Relaxed structures from a DFT study of IrCp(CO) adsorbed on Ir(111)

They can include metastable forms and reference structures, such as a clean host or a free molecule. Learned potentials proposed many of the starting structures, and made any amorphous part.

A slab (C6H5Ir97O), relaxed in rev-vdW-DF2 with the first 64 atoms held:
109
Lattice="10.9144 0 0 -5.4572 9.4522 0 0 0 30" pbc="T T F"
Ir 1.364 0.788 6
Ir 4.093 0.788 6
Ir 6.822 0.788 6
Ir 9.55 0.788 6
Ir 0 3.151 6
Ir 2.729 3.151 6
Ir 5.457 3.151 6
Ir 8.186 3.151 6
Ir -1.364 5.514 6
Ir 1.364 5.514 6
Ir 4.093 5.514 6
Ir 6.822 5.514 6
Ir -2.729 7.877 6
Ir 0 7.877 6
Ir 2.729 7.877 6
Ir 5.457 7.877 6
Ir 0 0 8.228
Ir 2.729 0 8.228
Ir 5.457 0 8.228
Ir 8.186 0 8.228
Ir -1.364 2.363 8.228
Ir 1.364 2.363 8.228
Ir 4.093 2.363 8.228
Ir 6.822 2.363 8.228
Ir -2.729 4.726 8.228
Ir 0 4.726 8.228
Ir 2.729 4.726 8.228
Ir 5.457 4.726 8.228
Ir -4.093 7.089 8.228
Ir -1.364 7.089 8.228
Ir 1.364 7.089 8.228
Ir 4.093 7.089 8.228
Ir 0 1.575 10.456
Ir 2.729 1.575 10.456
Ir 5.457 1.575 10.456
Ir 8.186 1.575 10.456
Ir -1.364 3.938 10.456
Ir 1.364 3.938 10.456
Ir 4.093 3.938 10.456
Ir 6.822 3.938 10.456
Ir -2.729 6.301 10.456
Ir 0 6.301 10.456
Ir 2.729 6.301 10.456
Ir 5.457 6.301 10.456
Ir -4.093 8.665 10.456
Ir -1.364 8.665 10.456
Ir 1.364 8.665 10.456
Ir 4.093 8.665 10.456
Ir 1.364 0.788 12.684
Ir 4.093 0.788 12.684
Ir 6.822 0.788 12.684
Ir 9.55 0.788 12.684
Ir 0 3.151 12.684
Ir 2.729 3.151 12.684
Ir 5.457 3.151 12.684
Ir 8.186 3.151 12.684
Ir -1.364 5.514 12.684
Ir 1.364 5.514 12.684
Ir 4.093 5.514 12.684
Ir 6.822 5.514 12.684
Ir -2.729 7.877 12.684
Ir 0 7.877 12.684
Ir 2.729 7.877 12.684
Ir 5.457 7.877 12.684
Ir 0.006 0 14.895
Ir 2.741 0.016 14.915
Ir 5.46 0.015 14.911
Ir -1.362 2.362 14.901
Ir 1.379 2.371 14.898
Ir 4.098 2.364 14.902
Ir 6.814 2.368 14.897
Ir 0.009 4.724 14.897
Ir 2.751 4.712 14.927
Ir 5.442 4.709 14.932
Ir 8.182 4.722 14.896
Ir -4.092 7.086 14.899
Ir -1.361 7.1 14.897
Ir 1.369 7.087 14.905
Ir 4.098 7.079 14.897
Ir 2.734 9.451 14.894
Ir 5.54 1.542 17.123
Ir 0.003 1.566 17.077
Ir 2.674 1.551 17.117
Ir 8.206 1.571 17.081
Ir -1.353 3.937 17.08
Ir 1.331 3.949 17.077
Ir 6.875 3.946 17.077
Ir -2.716 6.295 17.082
Ir 0.008 6.295 17.085
Ir 2.734 6.321 17.079
Ir 5.474 6.319 17.077
Ir -1.35 8.634 17.077
Ir -4.088 8.655 17.084
Ir 1.387 8.655 17.082
Ir 4.108 8.661 17.082
Ir 4.103 3.95 17.311
Ir 4.111 2.01 19.215
C 4.086 4.12 19.249
H -1.286 8.597 19.922
O 4.071 4.874 20.162
C 4.141 0.126 20.395
H 1.931 0.537 20.556
H 6.324 0.643 20.622
C 2.952 0.86 20.744
C 5.284 0.916 20.777
C 3.358 2.089 21.34
C 4.8 2.124 21.359
H 2.701 2.886 21.68
H 5.407 2.952 21.715

A slab (C6H5Ir97O), relaxed in rev-vdW-DF2 with the first 64 atoms held:
109
Lattice="10.9144 0 0 -5.4572 9.4522 0 0 0 30" pbc="T T F"
Ir 1.364 0.788 6
Ir 4.093 0.788 6
Ir 6.822 0.788 6
Ir 9.55 0.788 6
Ir 0 3.151 6
Ir 2.729 3.151 6
Ir 5.457 3.151 6
Ir 8.186 3.151 6
Ir -1.364 5.514 6
Ir 1.364 5.514 6
Ir 4.093 5.514 6
Ir 6.822 5.514 6
Ir -2.729 7.877 6
Ir 0 7.877 6
Ir 2.729 7.877 6
Ir 5.457 7.877 6
Ir 0 0 8.228
Ir 2.729 0 8.228
Ir 5.457 0 8.228
Ir 8.186 0 8.228
Ir -1.364 2.363 8.228
Ir 1.364 2.363 8.228
Ir 4.093 2.363 8.228
Ir 6.822 2.363 8.228
Ir -2.729 4.726 8.228
Ir 0 4.726 8.228
Ir 2.729 4.726 8.228
Ir 5.457 4.726 8.228
Ir -4.093 7.089 8.228
Ir -1.364 7.089 8.228
Ir 1.364 7.089 8.228
Ir 4.093 7.089 8.228
Ir 0 1.575 10.456
Ir 2.729 1.575 10.456
Ir 5.457 1.575 10.456
Ir 8.186 1.575 10.456
Ir -1.364 3.938 10.456
Ir 1.364 3.938 10.456
Ir 4.093 3.938 10.456
Ir 6.822 3.938 10.456
Ir -2.729 6.301 10.456
Ir 0 6.301 10.456
Ir 2.729 6.301 10.456
Ir 5.457 6.301 10.456
Ir -4.093 8.665 10.456
Ir -1.364 8.665 10.456
Ir 1.364 8.665 10.456
Ir 4.093 8.665 10.456
Ir 1.364 0.788 12.684
Ir 4.093 0.788 12.684
Ir 6.822 0.788 12.684
Ir 9.55 0.788 12.684
Ir 0 3.151 12.684
Ir 2.729 3.151 12.684
Ir 5.457 3.151 12.684
Ir 8.186 3.151 12.684
Ir -1.364 5.514 12.684
Ir 1.364 5.514 12.684
Ir 4.093 5.514 12.684
Ir 6.822 5.514 12.684
Ir -2.729 7.877 12.684
Ir 0 7.877 12.684
Ir 2.729 7.877 12.684
Ir 5.457 7.877 12.684
Ir 0.012 0 14.892
Ir 2.745 0.017 14.904
Ir 5.466 0.015 14.913
Ir 8.181 0.001 14.889
Ir 6.815 2.35 14.922
Ir 1.381 2.36 14.906
Ir 4.112 2.358 14.944
Ir 9.545 2.353 14.908
Ir 0 4.711 14.903
Ir 2.745 4.71 14.906
Ir 5.45 4.705 14.914
Ir 8.177 4.71 14.907
Ir -4.088 7.091 14.896
Ir -1.361 7.095 14.895
Ir 1.37 7.086 14.901
Ir 4.098 7.084 14.895
Ir 8.271 1.525 17.118
Ir 0.023 1.56 17.082
Ir -1.351 3.938 17.084
Ir 1.351 3.945 17.066
Ir 6.822 4.022 17.069
Ir -2.715 6.303 17.078
Ir 0.01 6.29 17.078
Ir 2.738 6.307 17.077
Ir 5.466 6.321 17.076
Ir -1.353 8.619 17.059
Ir 1.393 8.624 17.076
Ir -4.083 8.66 17.079
Ir 4.112 8.654 17.076
Ir 2.736 1.59 17.177
Ir 4.096 3.96 17.185
Ir 5.462 1.483 17.271
C 3.414 2.015 19.139
Ir 7.098 2.58 19.155
C 3.935 3.442 19.281
C 4.651 1.19 19.357
H 4.525 0.118 19.556
H 3.223 4.183 19.669
H 2.552 1.768 19.787
C 5.16 3.337 20.131
C 5.495 1.953 20.325
C 8.205 3.393 20.385
H 5.428 4.142 20.817
O -2.012 3.933 21.143
H 5.853 1.517 21.264

A slab (C6H5Ir97O), relaxed in rev-vdW-DF2 with the first 64 atoms held:
109
Lattice="10.9144 0 0 -5.4572 9.4522 0 0 0 30" pbc="T T F"
Ir 1.364 0.788 6
Ir 4.093 0.788 6
Ir 6.822 0.788 6
Ir 9.55 0.788 6
Ir 0 3.151 6
Ir 2.729 3.151 6
Ir 5.457 3.151 6
Ir 8.186 3.151 6
Ir -1.364 5.514 6
Ir 1.364 5.514 6
Ir 4.093 5.514 6
Ir 6.822 5.514 6
Ir -2.729 7.877 6
Ir 0 7.877 6
Ir 2.729 7.877 6
Ir 5.457 7.877 6
Ir 0 0 8.228
Ir 2.729 0 8.228
Ir 5.457 0 8.228
Ir 8.186 0 8.228
Ir -1.364 2.363 8.228
Ir 1.364 2.363 8.228
Ir 4.093 2.363 8.228
Ir 6.822 2.363 8.228
Ir -2.729 4.726 8.228
Ir 0 4.726 8.228
Ir 2.729 4.726 8.228
Ir 5.457 4.726 8.228
Ir -4.093 7.089 8.228
Ir -1.364 7.089 8.228
Ir 1.364 7.089 8.228
Ir 4.093 7.089 8.228
Ir 0 1.575 10.456
Ir 2.729 1.575 10.456
Ir 5.457 1.575 10.456
Ir 8.186 1.575 10.456
Ir -1.364 3.938 10.456
Ir 1.364 3.938 10.456
Ir 4.093 3.938 10.456
Ir 6.822 3.938 10.456
Ir -2.729 6.301 10.456
Ir 0 6.301 10.456
Ir 2.729 6.301 10.456
Ir 5.457 6.301 10.456
Ir -4.093 8.665 10.456
Ir -1.364 8.665 10.456
Ir 1.364 8.665 10.456
Ir 4.093 8.665 10.456
Ir 1.364 0.788 12.684
Ir 4.093 0.788 12.684
Ir 6.822 0.788 12.684
Ir 9.55 0.788 12.684
Ir 0 3.151 12.684
Ir 2.729 3.151 12.684
Ir 5.457 3.151 12.684
Ir 8.186 3.151 12.684
Ir -1.364 5.514 12.684
Ir 1.364 5.514 12.684
Ir 4.093 5.514 12.684
Ir 6.822 5.514 12.684
Ir -2.729 7.877 12.684
Ir 0 7.877 12.684
Ir 2.729 7.877 12.684
Ir 5.457 7.877 12.684
Ir -0.002 0.002 14.898
Ir 2.728 0.001 14.896
Ir 5.463 0.005 14.9
Ir 8.188 0.001 14.889
Ir 1.362 2.364 14.898
Ir 4.102 2.368 14.899
Ir 6.836 2.366 14.917
Ir 9.54 2.368 14.912
Ir 0.001 4.723 14.889
Ir 2.732 4.728 14.9
Ir 5.485 4.71 14.941
Ir 8.191 4.712 14.917
Ir -1.365 7.081 14.9
Ir 1.364 7.09 14.896
Ir 4.093 7.085 14.9
Ir 6.822 7.079 14.899
Ir 0.029 1.56 17.084
Ir 2.733 1.57 17.084
Ir 5.427 1.555 17.078
Ir 8.188 1.554 17.13
Ir -1.343 3.947 17.13
Ir 1.36 3.938 17.076
Ir 4.061 3.934 17.079
Ir -2.725 6.339 17.076
Ir 0.004 6.295 17.075
Ir 2.725 6.304 17.083
Ir 5.444 6.333 17.079
Ir -4.085 8.664 17.084
Ir -1.356 8.66 17.084
Ir 1.372 8.665 17.075
Ir 4.091 8.67 17.075
Ir 6.789 3.96 17.323
Ir 8.401 3.024 19.268
C 6.619 4.096 19.268
H -0.133 1.435 19.967
O 5.947 4.518 20.149
C -0.932 1.998 20.448
H -0.083 4.083 20.552
H 8.367 0.449 20.72
C -0.904 3.402 20.765
C 8.704 1.474 20.852
C 7.957 2.546 21.425
C -2.15 3.739 21.375
H -2.458 4.729 21.701
H 6.936 2.491 21.792

A slab (C6H5Ir97O), relaxed in rev-vdW-DF2 with the first 64 atoms held:
109
Lattice="10.9144 0 0 -5.4572 9.4522 0 0 0 30" pbc="T T F"
Ir 1.364 0.788 6
Ir 4.093 0.788 6
Ir 6.822 0.788 6
Ir 9.55 0.788 6
Ir 0 3.151 6
Ir 2.729 3.151 6
Ir 5.457 3.151 6
Ir 8.186 3.151 6
Ir -1.364 5.514 6
Ir 1.364 5.514 6
Ir 4.093 5.514 6
Ir 6.822 5.514 6
Ir -2.729 7.877 6
Ir 0 7.877 6
Ir 2.729 7.877 6
Ir 5.457 7.877 6
Ir 0 0 8.228
Ir 2.729 0 8.228
Ir 5.457 0 8.228
Ir 8.186 0 8.228
Ir -1.364 2.363 8.228
Ir 1.364 2.363 8.228
Ir 4.093 2.363 8.228
Ir 6.822 2.363 8.228
Ir -2.729 4.726 8.228
Ir 0 4.726 8.228
Ir 2.729 4.726 8.228
Ir 5.457 4.726 8.228
Ir -4.093 7.089 8.228
Ir -1.364 7.089 8.228
Ir 1.364 7.089 8.228
Ir 4.093 7.089 8.228
Ir 0 1.575 10.456
Ir 2.729 1.575 10.456
Ir 5.457 1.575 10.456
Ir 8.186 1.575 10.456
Ir -1.364 3.938 10.456
Ir 1.364 3.938 10.456
Ir 4.093 3.938 10.456
Ir 6.822 3.938 10.456
Ir -2.729 6.301 10.456
Ir 0 6.301 10.456
Ir 2.729 6.301 10.456
Ir 5.457 6.301 10.456
Ir -4.093 8.665 10.456
Ir -1.364 8.665 10.456
Ir 1.364 8.665 10.456
Ir 4.093 8.665 10.456
Ir 1.364 0.788 12.684
Ir 4.093 0.788 12.684
Ir 6.822 0.788 12.684
Ir 9.55 0.788 12.684
Ir 0 3.151 12.684
Ir 2.729 3.151 12.684
Ir 5.457 3.151 12.684
Ir 8.186 3.151 12.684
Ir -1.364 5.514 12.684
Ir 1.364 5.514 12.684
Ir 4.093 5.514 12.684
Ir 6.822 5.514 12.684
Ir -2.729 7.877 12.684
Ir 0 7.877 12.684
Ir 2.729 7.877 12.684
Ir 5.457 7.877 12.684
Ir 8.182 -0.001 14.915
Ir 1.363 2.358 14.89
Ir 4.101 2.364 14.881
Ir 6.832 2.356 14.9
Ir 9.545 2.361 14.893
Ir -0.007 4.732 14.899
Ir 2.732 4.729 14.893
Ir 5.483 4.713 14.915
Ir 8.172 4.71 14.933
Ir -4.079 7.076 14.9
Ir -1.359 7.1 14.915
Ir 1.365 7.114 14.911
Ir 4.097 7.086 14.905
Ir -5.448 9.443 14.9
Ir -2.713 9.44 14.909
Ir 0.009 9.445 14.927
Ir 5.367 1.589 17.014
Ir 8.325 1.533 17.106
Ir 0.031 1.571 17.077
Ir 2.715 1.582 17.061
Ir -1.331 3.93 17.08
Ir 1.371 3.932 17.073
Ir 4.061 3.95 17.062
Ir -2.725 6.299 17.094
Ir 0.008 6.268 17.063
Ir 2.747 6.287 17.078
Ir 5.478 6.292 17.084
Ir -4.069 8.646 17.082
Ir 4.131 8.639 17.079
Ir 1.394 8.633 17.223
Ir -1.341 8.683 17.258
Ir 6.821 3.921 17.372
Ir 6.705 1.791 19.1
C 0.83 8.446 19.324
C -0.624 8.886 19.301
C 6.646 3.781 19.389
H 1.015 7.385 19.551
H -1.329 8.184 19.787
C 4.866 0.745 20.038
H 3.972 1.35 20.197
C 1.541 9.402 20.221
O 6.61 4.5 20.332
H 2.546 9.205 20.595
C 6.034 0.822 20.863
H 6.16 1.392 21.783

A slab (C6H5Ir97O), relaxed in rev-vdW-DF2 with the first 64 atoms held:
109
Lattice="10.9144 0 0 -5.4572 9.4522 0 0 0 30" pbc="T T F"
Ir 1.364 0.788 6
Ir 4.093 0.788 6
Ir 6.822 0.788 6
Ir 9.55 0.788 6
Ir 0 3.151 6
Ir 2.729 3.151 6
Ir 5.457 3.151 6
Ir 8.186 3.151 6
Ir -1.364 5.514 6
Ir 1.364 5.514 6
Ir 4.093 5.514 6
Ir 6.822 5.514 6
Ir -2.729 7.877 6
Ir 0 7.877 6
Ir 2.729 7.877 6
Ir 5.457 7.877 6
Ir 0 0 8.228
Ir 2.729 0 8.228
Ir 5.457 0 8.228
Ir 8.186 0 8.228
Ir -1.364 2.363 8.228
Ir 1.364 2.363 8.228
Ir 4.093 2.363 8.228
Ir 6.822 2.363 8.228
Ir -2.729 4.726 8.228
Ir 0 4.726 8.228
Ir 2.729 4.726 8.228
Ir 5.457 4.726 8.228
Ir -4.093 7.089 8.228
Ir -1.364 7.089 8.228
Ir 1.364 7.089 8.228
Ir 4.093 7.089 8.228
Ir 0 1.575 10.456
Ir 2.729 1.575 10.456
Ir 5.457 1.575 10.456
Ir 8.186 1.575 10.456
Ir -1.364 3.938 10.456
Ir 1.364 3.938 10.456
Ir 4.093 3.938 10.456
Ir 6.822 3.938 10.456
Ir -2.729 6.301 10.456
Ir 0 6.301 10.456
Ir 2.729 6.301 10.456
Ir 5.457 6.301 10.456
Ir -4.093 8.665 10.456
Ir -1.364 8.665 10.456
Ir 1.364 8.665 10.456
Ir 4.093 8.665 10.456
Ir 1.364 0.788 12.684
Ir 4.093 0.788 12.684
Ir 6.822 0.788 12.684
Ir 9.55 0.788 12.684
Ir 0 3.151 12.684
Ir 2.729 3.151 12.684
Ir 5.457 3.151 12.684
Ir 8.186 3.151 12.684
Ir -1.364 5.514 12.684
Ir 1.364 5.514 12.684
Ir 4.093 5.514 12.684
Ir 6.822 5.514 12.684
Ir -2.729 7.877 12.684
Ir 0 7.877 12.684
Ir 2.729 7.877 12.684
Ir 5.457 7.877 12.684
Ir 0.005 0.012 14.912
Ir 2.731 0.006 14.904
Ir 8.193 0.001 14.893
Ir -1.344 2.372 14.929
Ir 1.365 2.367 14.901
Ir 4.088 2.36 14.903
Ir 6.829 2.36 14.899
Ir -2.71 4.714 14.926
Ir 0.014 4.719 14.907
Ir 2.715 4.715 14.915
Ir 5.45 4.719 14.899
Ir -4.094 7.095 14.892
Ir -1.36 7.084 14.897
Ir 1.371 7.08 14.895
Ir 4.091 7.084 14.898
Ir 0.005 9.451 14.893
Ir -0.001 1.511 17.145
Ir 2.794 1.533 17.099
Ir 8.179 1.547 17.079
Ir 5.482 1.567 17.079
Ir 4.117 3.941 17.08
Ir 6.813 3.93 17.079
Ir -1.426 3.968 17.121
Ir -2.734 6.314 17.079
Ir 0.014 6.335 17.067
Ir 2.736 6.301 17.081
Ir 5.464 6.292 17.081
Ir -4.086 8.631 17.072
Ir -1.345 8.649 17.075
Ir 4.093 8.646 17.082
Ir 1.379 8.658 17.082
Ir 1.395 3.937 17.246
C 0.198 3.469 18.826
Ir 1.534 2.115 19.282
O -0.832 3.965 19.307
H 3.876 0.369 20.041
H -4.08 8.83 20.358
C 3.037 0.893 20.494
C 1.708 0.373 20.648
H 3.894 2.921 20.934
C 3.046 2.243 20.96
C 0.898 1.392 21.264
C 1.725 2.552 21.444
H -0.153 1.301 21.523
H 1.41 3.504 21.863
